Relaxed structures: P-421c Pd4Se(001) on C2/c Bi2Ti4O11(100)

4 cells of Pd4Se(001) on 2 of Bi2Ti4O11(100), with [1-10] along [010]; the film is strained by +2.3% and +0.5% in the plane and −1.6% along its normal. The learned potential PET-MAD placed the film on the substrate, for up to three pairs of terminations. DFT then relaxed up to 6 Å on each side of the interface, with the rest of the substrate held and the rest of the film rigid, and the same atoms of each slab alone.

The interface (24 Bi, 132 O, 80 Pd, 20 Se and 48 Ti atoms), relaxed in r2SCAN+rVV10:
304
Lattice="7.6026 0 0 0 14.9409 0 0 0 51.2" pbc="T T F"
O 0.897 12.089 6.625
O 4.698 12.089 6.625
Bi 2.529 13.514 6.739
Bi 6.33 13.514 6.739
O 0.992 0.028 7.417
O 4.793 0.028 7.417
O 2.89 9.566 7.845
O 6.692 9.566 7.845
Bi 0.699 11.033 8.437
Bi 4.5 11.033 8.437
O 2.816 12.539 8.604
O 6.617 12.539 8.604
O 0.941 7.75 9.026
O 4.742 7.75 9.026
Ti 2.821 8.238 9.106
Ti 6.622 8.238 9.106
Ti 0.943 0.494 9.179
Ti 4.745 0.494 9.179
O 2.855 0.276 9.336
O 6.657 0.276 9.336
O 2.841 6.326 9.932
O 6.643 6.326 9.932
O 0.959 2.046 10.194
O 4.76 2.046 10.194
O 0.952 13.799 10.17
O 4.753 13.799 10.17
Ti 0.947 6.221 10.449
Ti 4.748 6.221 10.449
O 2.845 9.29 10.529
O 6.646 9.29 10.529
Ti 2.845 13.602 10.503
Ti 6.646 13.602 10.503
O 0.912 4.558 11.207
O 4.714 4.558 11.207
O 2.929 11.907 11.232
O 6.731 11.907 11.232
Ti 0.952 2.815 11.806
Ti 4.753 2.815 11.806
O 0.939 7.163 11.945
O 4.741 7.163 11.945
Ti 2.844 10.309 12.064
Ti 6.645 10.309 12.064
O 2.853 14.481 12.064
O 6.654 14.481 12.064
O 2.848 2.563 12.241
O 6.649 2.563 12.241
O 0.956 10.121 12.406
O 4.757 10.121 12.406
O 0.937 1.188 13.244
O 4.739 1.188 13.244
O 2.864 8.659 13.244
O 6.665 8.659 13.244
Ti 2.821 0.916 13.353
Ti 6.622 0.916 13.353
Ti 0.98 8.387 13.353
Ti 4.782 8.387 13.353
Bi 3.107 5.431 13.808
Bi 6.908 5.431 13.808
Bi 0.695 12.902 13.808
Bi 4.496 12.902 13.808
O 0.98 3.974 13.898
O 4.781 3.974 13.898
O 2.821 11.444 13.898
O 6.623 11.444 13.898
O 0.902 6.822 14.578
O 4.704 6.822 14.578
O 2.899 14.292 14.578
O 6.7 14.292 14.578
O 2.803 1.829 15.148
O 6.604 1.829 15.148
O 0.998 9.3 15.148
O 4.8 9.3 15.148
O 2.881 4.677 15.829
O 6.682 4.677 15.829
O 0.921 12.148 15.829
O 4.722 12.148 15.829
Bi 1.206 3.22 15.918
Bi 5.007 3.22 15.918
Bi 2.595 10.691 15.918
Bi 6.397 10.691 15.918
Ti 2.881 0.265 16.373
Ti 6.682 0.265 16.373
Ti 0.92 7.735 16.373
Ti 4.722 7.735 16.373
O 2.838 7.463 16.482
O 6.639 7.463 16.482
O 0.963 14.934 16.482
O 4.765 14.934 16.482
O 0.942 5.995 17.352
O 4.744 5.995 17.352
O 2.859 13.466 17.352
O 6.66 13.466 17.352
O 2.848 1.547 17.731
O 6.65 1.547 17.731
Ti 2.851 5.801 17.717
Ti 6.653 5.801 17.717
O 0.953 9.018 17.731
O 4.754 9.018 17.731
Ti 0.95 13.271 17.717
Ti 4.751 13.271 17.717
O 2.763 4.129 18.508
O 6.564 4.129 18.508
O 1.038 11.599 18.508
O 4.84 11.599 18.508
Ti 2.851 2.457 19.299
Ti 6.653 2.457 19.299
O 2.848 6.71 19.284
O 6.65 6.71 19.284
Ti 0.95 9.927 19.299
Ti 4.751 9.927 19.299
O 0.953 14.181 19.284
O 4.754 14.181 19.284
O 0.942 2.263 19.663
O 4.744 2.263 19.663
O 2.859 9.733 19.663
O 6.66 9.733 19.663
O 2.838 0.794 20.534
O 6.639 0.794 20.534
O 0.963 8.265 20.534
O 4.765 8.265 20.534
Ti 0.92 0.523 20.643
Ti 4.722 0.523 20.643
Ti 2.881 7.993 20.643
Ti 6.682 7.993 20.643
Bi 1.206 5.038 21.097
Bi 5.007 5.038 21.097
Bi 2.595 12.508 21.097
Bi 6.397 12.508 21.097
O 2.881 3.58 21.187
O 6.682 3.58 21.187
O 0.921 11.051 21.187
O 4.722 11.051 21.187
O 2.803 6.428 21.868
O 6.604 6.428 21.868
O 0.998 13.899 21.868
O 4.8 13.899 21.868
O 0.902 1.436 22.437
O 4.704 1.436 22.437
O 2.899 8.906 22.437
O 6.7 8.906 22.437
O 0.98 4.284 23.118
O 4.781 4.284 23.118
O 2.821 11.754 23.118
O 6.623 11.754 23.118
Bi 3.107 2.826 23.208
Bi 6.908 2.826 23.208
Bi 0.695 10.297 23.208
Bi 4.496 10.297 23.208
Ti 2.821 7.341 23.662
Ti 6.622 7.341 23.662
Ti 0.98 14.812 23.662
Ti 4.782 14.812 23.662
O 0.922 7.078 23.752
O 4.713 7.092 23.787
O 6.668 14.462 23.77
O 2.87 14.595 23.883
O 2.828 5.622 24.689
O 6.613 5.672 24.67
O 0.974 13.069 24.663
O 4.746 13.1 24.71
Ti 0.921 5.397 24.942
O 0.826 1.155 24.993
O 4.98 1.213 24.965
Ti 4.731 5.477 25.085
O 2.798 8.539 25.084
O 6.576 8.548 25.08
Ti 2.843 12.836 25.117
Ti 6.654 12.843 25.056
O 0.702 3.728 25.561
O 4.802 3.794 25.714
O 6.595 11.133 25.741
O 2.821 11.123 25.753
Ti 1.07 2.134 26.502
Ti 4.884 2.137 26.526
O 0.866 6.301 26.596
Ti 2.74 9.479 26.576
Ti 6.551 9.5 26.564
O 2.954 1.778 26.652
O 4.68 6.297 26.749
O 6.801 13.637 26.681
O 2.87 13.599 26.77
O 0.839 9.384 27.037
O 6.763 2.029 27.111
O 4.632 9.41 27.129
O 4.903 0.476 27.639
Ti 2.989 0.171 27.729
Ti 6.816 0.099 27.793
O 1.088 0.587 27.758
Ti 0.834 7.5 27.937
O 1.325 3.487 28.032
O 2.681 8.013 27.987
O 6.561 8.059 27.991
Ti 4.668 7.609 28.052
Bi 7.035 4.506 28.227
O 4.552 3.204 28.368
Bi 3.066 4.688 28.709
O 0.544 6.199 29.251
O 3.158 0.414 29.553
O 4.46 6.794 29.609
O 6.816 14.805 29.572
O 6.945 3.222 29.907
Bi 5.141 1.605 30.031
Bi 1.197 1.892 30.214
O 2.475 3.7 30.505
Pd 0.089 6.652 31.43
Pd 3.296 7.268 31.393
Pd 0.044 14.32 31.562
Pd 2.991 0.058 31.71
Pd 3.502 9.975 31.785
Pd 7.181 11.626 31.836
Pd 3.887 3.011 31.898
Pd 6.958 3.949 31.918
Pd 1.997 4.845 32.539
Pd 5.836 8.461 32.469
Pd 0.94 9.379 32.614
Pd 2.164 12.252 32.586
Pd 4.908 13.164 32.554
Pd 5.779 1.058 32.663
Pd 4.875 5.615 32.749
Pd 0.938 1.888 32.853
Se 5.333 10.791 33.12
Se 1.659 7.154 33.209
Se 1.548 14.426 33.507
Se 5.42 3.37 33.7
Pd 6.955 6.617 34.234
Pd 3.864 7.689 34.284
Pd 6.877 13.983 34.322
Pd 3.861 0.088 34.394
Pd 3.026 10.297 34.391
Pd 0.15 11.339 34.425
Pd 3.058 2.771 34.468
Pd 0.092 3.973 34.481
Pd 5.904 9.398 35.241
Pd 2.127 5.657 35.296
Pd 4.937 12.171 35.293
Pd 1.096 8.478 35.377
Pd 1.096 1.005 35.481
Pd 5.971 1.781 35.469
Pd 4.825 4.872 35.511
Pd 2.171 13.012 35.452
Se 5.447 7.155 36.198
Se 1.593 3.358 36.302
Se 1.585 10.739 36.302
Se 5.373 14.437 36.262
Pd 3.117 0.082 37.136
Pd 3.882 2.778 37.134
Pd 6.919 3.817 37.136
Pd 0.08 6.514 37.134
Pd 3.117 7.552 37.136
Pd 3.882 10.249 37.134
Pd 6.919 11.287 37.136
Pd 0.08 13.984 37.134
Pd 5.934 1.051 38.196
Pd 1.061 1.805 38.196
Pd 2.133 4.787 38.196
Pd 4.862 5.54 38.196
Pd 5.934 8.522 38.196
Pd 1.061 9.275 38.196
Pd 2.133 12.257 38.196
Pd 4.862 13.011 38.196
Se 5.398 3.297 39.06
Se 1.597 7.032 39.06
Se 5.398 10.767 39.06
Se 1.597 14.502 39.06
Pd 3.882 0.093 39.93
Pd 3.115 2.77 39.932
Pd 0.081 3.828 39.93
Pd 6.917 6.505 39.932
Pd 3.882 7.563 39.93
Pd 3.115 10.241 39.932
Pd 0.081 11.298 39.93
Pd 6.917 13.976 39.932
Pd 1.077 1.014 40.956
Pd 5.928 1.845 40.954
Pd 4.879 4.75 40.956
Pd 2.126 5.58 40.954
Pd 1.077 8.485 40.956
Pd 5.928 9.315 40.954
Pd 4.879 12.22 40.956
Pd 2.126 13.05 40.954
Se 1.6 3.298 41.827
Se 5.401 7.033 41.827
Se 1.6 10.768 41.827
Se 5.401 14.504 41.827
Pd 3.186 0.064 42.816
Pd 3.82 2.793 42.815
Pd 6.988 3.799 42.816
Pd 0.019 6.528 42.815
Pd 3.186 7.534 42.816
Pd 3.82 10.264 42.815
Pd 6.988 11.27 42.816
Pd 0.019 13.999 42.815
Pd 5.964 1.153 43.624
Pd 1.04 1.705 43.625
Pd 2.162 4.888 43.624
Pd 4.841 5.44 43.625
Pd 5.964 8.623 43.624
Pd 1.04 9.175 43.625
Pd 2.162 12.358 43.624
Pd 4.841 12.91 43.625
Se 5.403 3.295 44.627
Se 1.601 7.03 44.627
Se 5.403 10.765 44.627
Se 1.601 14.501 44.627

The strained slab of P-421c Pd4Se(001) alone (80 Pd and 20 Se atoms), relaxed in r2SCAN+rVV10:
100
Lattice="7.6026 0 0 0 14.9409 0 0 0 25.92" pbc="T T F"
Pd 3.306 0.079 6.509
Pd 3.716 2.764 6.504
Pd 7.093 3.801 6.506
Pd 7.507 6.486 6.507
Pd 3.295 7.537 6.506
Pd 3.707 10.222 6.508
Pd 7.094 11.269 6.505
Pd 7.502 13.954 6.508
Pd 5.867 1.005 7.361
Pd 1.15 1.829 7.356
Pd 2.057 4.733 7.357
Pd 4.944 5.558 7.359
Pd 5.86 8.469 7.358
Pd 1.144 9.293 7.359
Pd 2.057 12.204 7.358
Pd 4.941 13.026 7.36
Se 5.404 3.281 8.116
Se 1.6 7.013 8.108
Se 5.402 10.748 8.109
Se 1.602 14.486 8.1
Pd 3.915 0.071 9.153
Pd 3.094 2.752 9.152
Pd 0.111 3.807 9.152
Pd 6.891 6.489 9.153
Pd 3.912 7.542 9.152
Pd 3.09 10.224 9.153
Pd 0.11 11.278 9.151
Pd 6.891 13.959 9.153
Pd 1.087 0.996 10.141
Pd 5.922 1.826 10.149
Pd 4.884 4.735 10.147
Pd 2.117 5.562 10.146
Pd 1.084 8.469 10.145
Pd 5.919 9.298 10.146
Pd 4.885 12.203 10.146
Pd 2.116 13.035 10.143
Se 1.6 3.279 11.036
Se 5.401 7.017 11.037
Se 1.6 10.752 11.036
Se 5.401 14.485 11.037
Pd 3.119 0.065 11.888
Pd 3.883 2.762 11.886
Pd 6.92 3.801 11.888
Pd 0.082 6.497 11.886
Pd 3.119 7.536 11.888
Pd 3.883 10.233 11.886
Pd 6.92 11.271 11.888
Pd 0.082 13.968 11.886
Pd 5.936 1.035 12.948
Pd 1.063 1.789 12.948
Pd 2.135 4.77 12.948
Pd 4.864 5.524 12.948
Pd 5.936 8.505 12.948
Pd 1.063 9.259 12.948
Pd 2.135 12.241 12.948
Pd 4.864 12.995 12.948
Se 5.4 3.281 13.813
Se 1.599 7.016 13.813
Se 5.4 10.751 13.813
Se 1.599 14.486 13.813
Pd 3.884 0.076 14.682
Pd 3.117 2.754 14.684
Pd 0.082 3.812 14.682
Pd 6.918 6.489 14.684
Pd 3.884 7.547 14.682
Pd 3.117 10.224 14.684
Pd 0.082 11.282 14.682
Pd 6.918 13.96 14.684
Pd 1.079 0.998 15.708
Pd 5.929 1.829 15.706
Pd 4.88 4.734 15.708
Pd 2.128 5.564 15.706
Pd 1.079 8.469 15.708
Pd 5.929 9.299 15.706
Pd 4.88 12.204 15.708
Pd 2.128 13.034 15.706
Se 1.602 3.282 16.579
Se 5.403 7.017 16.579
Se 1.602 10.752 16.579
Se 5.403 14.487 16.579
Pd 3.188 0.048 17.569
Pd 3.822 2.777 17.567
Pd 6.989 3.783 17.569
Pd 0.021 6.512 17.567
Pd 3.188 7.518 17.569
Pd 3.822 10.247 17.567
Pd 6.989 11.254 17.569
Pd 0.021 13.983 17.567
Pd 5.965 1.136 18.377
Pd 1.041 1.689 18.377
Pd 2.164 4.872 18.377
Pd 4.843 5.424 18.377
Pd 5.965 8.607 18.377
Pd 1.041 9.159 18.377
Pd 2.164 12.342 18.377
Pd 4.843 12.894 18.377
Se 5.404 3.279 19.379
Se 1.603 7.014 19.379
Se 5.404 10.749 19.379
Se 1.603 14.485 19.379

The interface (24 Bi, 132 O, 80 Pd, 20 Se and 48 Ti atoms), relaxed in r2SCAN+rVV10:
304
Lattice="7.6026 0 0 0 14.9409 0 0 0 51.2" pbc="T T F"
O 0.897 12.089 6.792
O 4.698 12.089 6.792
Bi 2.529 13.514 6.906
Bi 6.33 13.514 6.906
O 0.992 0.028 7.583
O 4.793 0.028 7.583
O 2.89 9.566 8.012
O 6.692 9.566 8.012
Bi 0.699 11.033 8.603
Bi 4.5 11.033 8.603
O 2.816 12.539 8.771
O 6.617 12.539 8.771
O 0.941 7.75 9.193
O 4.742 7.75 9.193
Ti 0.943 0.494 9.346
Ti 4.745 0.494 9.346
Ti 2.821 8.238 9.273
Ti 6.622 8.238 9.273
O 2.855 0.276 9.503
O 6.657 0.276 9.503
O 2.841 6.326 10.099
O 6.643 6.326 10.099
O 0.952 13.799 10.337
O 4.753 13.799 10.337
O 0.959 2.046 10.361
O 4.76 2.046 10.361
Ti 0.947 6.221 10.616
Ti 4.748 6.221 10.616
O 2.845 9.29 10.695
O 6.646 9.29 10.695
Ti 2.845 13.602 10.67
Ti 6.646 13.602 10.67
O 0.912 4.558 11.374
O 4.714 4.558 11.374
O 2.929 11.907 11.398
O 6.731 11.907 11.398
Ti 0.952 2.815 11.973
Ti 4.753 2.815 11.973
O 0.939 7.163 12.112
O 4.741 7.163 12.112
Ti 2.844 10.309 12.231
Ti 6.645 10.309 12.231
O 2.853 14.481 12.231
O 6.654 14.481 12.231
O 2.848 2.563 12.408
O 6.649 2.563 12.408
O 0.956 10.121 12.572
O 4.757 10.121 12.572
O 0.937 1.188 13.411
O 4.739 1.188 13.411
O 2.864 8.659 13.411
O 6.665 8.659 13.411
Ti 2.821 0.916 13.52
Ti 6.622 0.916 13.52
Ti 0.98 8.387 13.52
Ti 4.782 8.387 13.52
Bi 3.107 5.431 13.975
Bi 6.908 5.431 13.975
Bi 0.695 12.902 13.975
Bi 4.496 12.902 13.975
O 0.98 3.974 14.065
O 4.781 3.974 14.065
O 2.821 11.444 14.065
O 6.623 11.444 14.065
O 0.902 6.822 14.745
O 4.704 6.822 14.745
O 2.899 14.292 14.745
O 6.7 14.292 14.745
O 2.803 1.829 15.315
O 6.604 1.829 15.315
O 0.998 9.3 15.315
O 4.8 9.3 15.315
O 2.881 4.677 15.996
O 6.682 4.677 15.996
O 0.921 12.148 15.996
O 4.722 12.148 15.996
Bi 1.206 3.22 16.085
Bi 5.007 3.22 16.085
Bi 2.595 10.691 16.085
Bi 6.397 10.691 16.085
Ti 2.881 0.265 16.54
Ti 6.682 0.265 16.54
Ti 0.92 7.735 16.54
Ti 4.722 7.735 16.54
O 2.838 7.463 16.649
O 6.639 7.463 16.649
O 0.963 14.934 16.649
O 4.765 14.934 16.649
O 0.942 5.995 17.519
O 4.744 5.995 17.519
O 2.859 13.466 17.519
O 6.66 13.466 17.519
O 2.848 1.547 17.898
O 6.65 1.547 17.898
Ti 2.851 5.801 17.884
Ti 6.653 5.801 17.884
O 0.953 9.018 17.898
O 4.754 9.018 17.898
Ti 0.95 13.271 17.884
Ti 4.751 13.271 17.884
O 2.763 4.129 18.675
O 6.564 4.129 18.675
O 1.038 11.599 18.675
O 4.84 11.599 18.675
Ti 2.851 2.457 19.466
Ti 6.653 2.457 19.466
O 2.848 6.71 19.451
O 6.65 6.71 19.451
Ti 0.95 9.927 19.466
Ti 4.751 9.927 19.466
O 0.953 14.181 19.451
O 4.754 14.181 19.451
O 0.942 2.263 19.83
O 4.744 2.263 19.83
O 2.859 9.733 19.83
O 6.66 9.733 19.83
O 2.838 0.794 20.701
O 6.639 0.794 20.701
O 0.963 8.265 20.701
O 4.765 8.265 20.701
Ti 0.92 0.523 20.809
Ti 4.722 0.523 20.809
Ti 2.881 7.993 20.809
Ti 6.682 7.993 20.809
Bi 1.206 5.038 21.264
Bi 5.007 5.038 21.264
Bi 2.595 12.508 21.264
Bi 6.397 12.508 21.264
O 2.881 3.58 21.354
O 6.682 3.58 21.354
O 0.921 11.051 21.354
O 4.722 11.051 21.354
O 2.803 6.428 22.035
O 6.604 6.428 22.035
O 0.998 13.899 22.035
O 4.8 13.899 22.035
O 0.902 1.436 22.604
O 4.704 1.436 22.604
O 2.899 8.906 22.604
O 6.7 8.906 22.604
O 0.98 4.284 23.285
O 4.781 4.284 23.285
O 2.821 11.754 23.285
O 6.623 11.754 23.285
Bi 3.107 2.826 23.375
Bi 6.908 2.826 23.375
Bi 0.695 10.297 23.375
Bi 4.496 10.297 23.375
Ti 2.821 7.341 23.829
Ti 6.622 7.341 23.829
Ti 0.98 14.812 23.829
Ti 4.782 14.812 23.829
O 0.933 7.091 23.922
O 4.734 7.091 23.899
O 6.655 14.478 23.965
O 2.859 14.569 24.041
O 2.832 5.626 24.802
O 6.641 5.63 24.803
O 0.962 13.088 24.872
O 4.739 13.107 24.912
O 4.881 1.212 25.13
Ti 0.942 5.425 25.134
Ti 4.743 5.418 25.114
O 0.827 1.154 25.168
O 6.644 8.559 25.242
O 2.845 8.535 25.263
Ti 2.837 12.854 25.317
Ti 6.651 12.877 25.307
O 0.844 3.753 25.784
O 4.649 3.781 25.842
O 2.86 11.125 25.953
O 6.685 11.151 25.96
Ti 0.947 2.148 26.693
Ti 4.772 2.128 26.69
O 4.744 6.4 26.685
Ti 6.63 9.493 26.74
O 0.938 6.326 26.774
Ti 2.837 9.478 26.756
O 2.856 1.78 26.887
O 6.702 13.686 26.92
O 2.803 13.635 26.963
O 6.656 1.979 27.183
O 0.953 9.356 27.273
O 4.723 9.385 27.252
O 4.758 0.527 27.891
Ti 2.874 0.197 27.959
Ti 6.657 0.191 28.029
O 0.964 0.612 28.034
Ti 0.921 7.495 28.142
Ti 4.755 7.484 28.109
O 6.628 8.041 28.129
O 2.841 7.923 28.228
O 1.179 3.337 28.34
O 4.602 3.309 28.425
Bi 6.633 4.74 28.562
Bi 2.926 4.645 28.689
O 4.999 6.144 29.331
O 0.577 6.277 29.487
O 6.593 0.258 29.824
O 2.929 0.533 29.806
Bi 1.079 2.004 30.188
O 6.726 3.423 30.201
Bi 4.798 1.916 30.377
O 2.788 3.446 30.42
Pd 7.54 6.903 31.583
Pd 7.385 14.516 31.767
Pd 3.499 10.604 31.898
Se 4.173 12.873 31.96
Pd 2.71 14.922 32.037
Pd 6.593 4.351 32.147
Se 7.06 9.264 32.116
Pd 6.413 11.697 32.111
Pd 3.775 3.804 32.26
Pd 2.231 8.254 32.252
Se 3.459 6.225 32.425
Se 7.097 1.918 32.817
Pd 4.762 1.5 33.339
Pd 1.212 10.435 33.346
Pd 1.835 2.359 33.447
Pd 1.387 5.221 33.473
Pd 5.617 6.421 33.537
Pd 4.998 9.059 33.481
Pd 1.197 13.047 33.457
Pd 5.557 13.873 33.682
Pd 0.13 8.051 34.298
Pd 3.678 11.859 34.331
Pd 0.138 0.517 34.653
Pd 6.808 3.5 34.689
Pd 4.169 4.366 34.721
Pd 3.016 7.238 34.662
Pd 6.424 11.051 34.699
Pd 2.938 14.707 34.663
Se 7.332 5.83 35.334
Se 3.43 2.099 35.381
Se 3.416 9.607 35.373
Se 7.302 13.172 35.396
Pd 1.093 9.947 36.184
Pd 5.666 1.45 36.28
Pd 1.204 2.554 36.316
Pd 1.952 5.224 36.297
Pd 5.726 8.958 36.288
Pd 1.911 12.622 36.324
Pd 4.96 13.688 36.336
Pd 5.067 6.338 36.37
Pd 2.916 0.541 37.351
Pd 4.007 3.518 37.351
Pd 6.717 4.276 37.351
Pd 0.206 7.254 37.351
Pd 2.916 8.011 37.351
Pd 4.007 10.989 37.351
Pd 6.717 11.747 37.351
Pd 0.206 14.724 37.351
Se 7.267 2.032 38.212
Se 3.466 5.767 38.212
Se 7.267 9.502 38.212
Se 3.466 13.238 38.212
Pd 4.982 1.51 39.083
Pd 1.945 2.548 39.081
Pd 1.181 5.245 39.083
Pd 5.746 6.283 39.081
Pd 4.982 8.98 39.083
Pd 1.945 10.019 39.081
Pd 1.181 12.716 39.083
Pd 5.746 13.754 39.081
Pd 0.198 0.515 40.104
Pd 6.737 3.541 40.102
Pd 3.999 4.251 40.104
Pd 2.936 7.276 40.102
Pd 0.198 7.986 40.104
Pd 6.737 11.011 40.102
Pd 3.999 11.721 40.104
Pd 2.936 14.746 40.102
Se 3.462 2.03 41.058
Se 7.263 5.765 41.058
Se 3.462 9.5 41.058
Se 7.263 13.235 41.058
Pd 5.769 1.543 41.814
Pd 1.159 2.506 41.828
Pd 1.967 5.279 41.814
Pd 4.96 6.241 41.828
Pd 5.769 9.014 41.814
Pd 1.159 9.976 41.828
Pd 1.967 12.749 41.814
Pd 4.96 13.712 41.828
Pd 2.902 0.378 42.902
Pd 4.017 3.665 42.912
Pd 6.704 4.113 42.902
Pd 0.216 7.401 42.912
Pd 2.902 7.848 42.902
Pd 4.017 11.136 42.912
Pd 6.704 11.584 42.902
Pd 0.216 14.871 42.912
Se 7.27 2.028 44.012
Se 3.468 5.763 44.012
Se 7.27 9.498 44.012
Se 3.468 13.233 44.012
Pd 4.9 1.452 44.358
Pd 2.044 2.563 44.377
Pd 1.099 5.187 44.358
Pd 5.846 6.298 44.377
Pd 4.9 8.922 44.358
Pd 2.044 10.033 44.377
Pd 1.099 12.658 44.358
Pd 5.846 13.769 44.377

The strained slab of P-421c Pd4Se(001) alone (80 Pd and 20 Se atoms), relaxed in r2SCAN+rVV10:
100
Lattice="7.6026 0 0 0 14.9409 0 0 0 25.6" pbc="T T F"
Pd 2.939 0.606 6.671
Pd 4.049 3.411 6.656
Pd 6.732 4.319 6.675
Pd 0.267 7.166 6.675
Pd 2.95 8.072 6.658
Pd 4.054 10.877 6.668
Pd 6.717 11.823 6.685
Pd 0.277 14.602 6.683
Se 7.297 1.989 7.104
Se 3.499 5.741 7.09
Se 7.304 9.496 7.101
Se 3.499 13.212 7.099
Pd 1.323 5.196 8.15
Pd 5.675 6.29 8.148
Pd 5.119 1.472 8.166
Pd 1.864 2.561 8.152
Pd 5.136 8.927 8.154
Pd 1.879 10.011 8.166
Pd 1.332 12.635 8.162
Pd 5.667 13.79 8.162
Pd 0.192 0.575 9.243
Pd 6.801 3.443 9.249
Pd 3.985 4.308 9.238
Pd 3.015 7.175 9.238
Pd 0.198 8.038 9.249
Pd 6.812 10.908 9.244
Pd 4.007 11.777 9.24
Pd 2.994 14.646 9.241
Se 3.493 2.009 10.014
Se 7.301 5.741 10.015
Se 3.506 9.474 10.014
Se 7.301 13.212 10.016
Pd 5.755 1.473 10.966
Pd 1.241 2.538 10.96
Pd 1.957 5.215 10.959
Pd 5.044 6.269 10.958
Pd 5.76 8.945 10.961
Pd 1.245 10.008 10.965
Pd 1.96 12.682 10.96
Pd 5.04 13.741 10.96
Pd 2.952 0.515 11.99
Pd 4.044 3.492 11.99
Pd 6.754 4.25 11.99
Pd 0.243 7.228 11.99
Pd 2.952 7.985 11.99
Pd 4.044 10.963 11.99
Pd 6.754 11.721 11.99
Pd 0.243 14.698 11.99
Se 7.304 2.006 12.851
Se 3.502 5.741 12.851
Se 7.304 9.476 12.851
Se 3.502 13.212 12.851
Pd 5.019 1.484 13.723
Pd 1.982 2.522 13.721
Pd 1.217 5.219 13.723
Pd 5.783 6.257 13.721
Pd 5.019 8.954 13.723
Pd 1.982 9.993 13.721
Pd 1.217 12.69 13.723
Pd 5.783 13.728 13.721
Pd 0.234 0.489 14.743
Pd 6.774 3.515 14.741
Pd 4.036 4.225 14.743
Pd 2.972 7.25 14.741
Pd 0.234 7.96 14.743
Pd 6.774 10.985 14.741
Pd 4.036 11.695 14.743
Pd 2.972 14.72 14.741
Se 3.499 2.003 15.697
Se 7.3 5.739 15.697
Se 3.499 9.474 15.697
Se 7.3 13.209 15.697
Pd 5.805 1.517 16.454
Pd 1.196 2.48 16.467
Pd 2.004 5.253 16.454
Pd 4.997 6.215 16.467
Pd 5.805 8.988 16.454
Pd 1.196 9.95 16.467
Pd 2.004 12.723 16.454
Pd 4.997 13.686 16.467
Pd 2.939 0.352 17.541
Pd 6.74 4.087 17.541
Pd 2.939 7.822 17.541
Pd 6.74 11.557 17.541
Pd 4.054 3.639 17.552
Pd 0.252 7.375 17.552
Pd 4.054 11.11 17.552
Pd 0.252 14.845 17.552
Se 7.306 2.002 18.651
Se 3.505 5.737 18.651
Se 7.306 9.472 18.651
Se 3.505 13.207 18.651
Pd 4.937 1.426 18.998
Pd 2.081 2.537 19.017
Pd 1.135 5.161 18.998
Pd 5.882 6.272 19.017
Pd 4.937 8.896 18.998
Pd 2.081 10.007 19.017
Pd 1.135 12.632 18.998
Pd 5.882 13.743 19.017
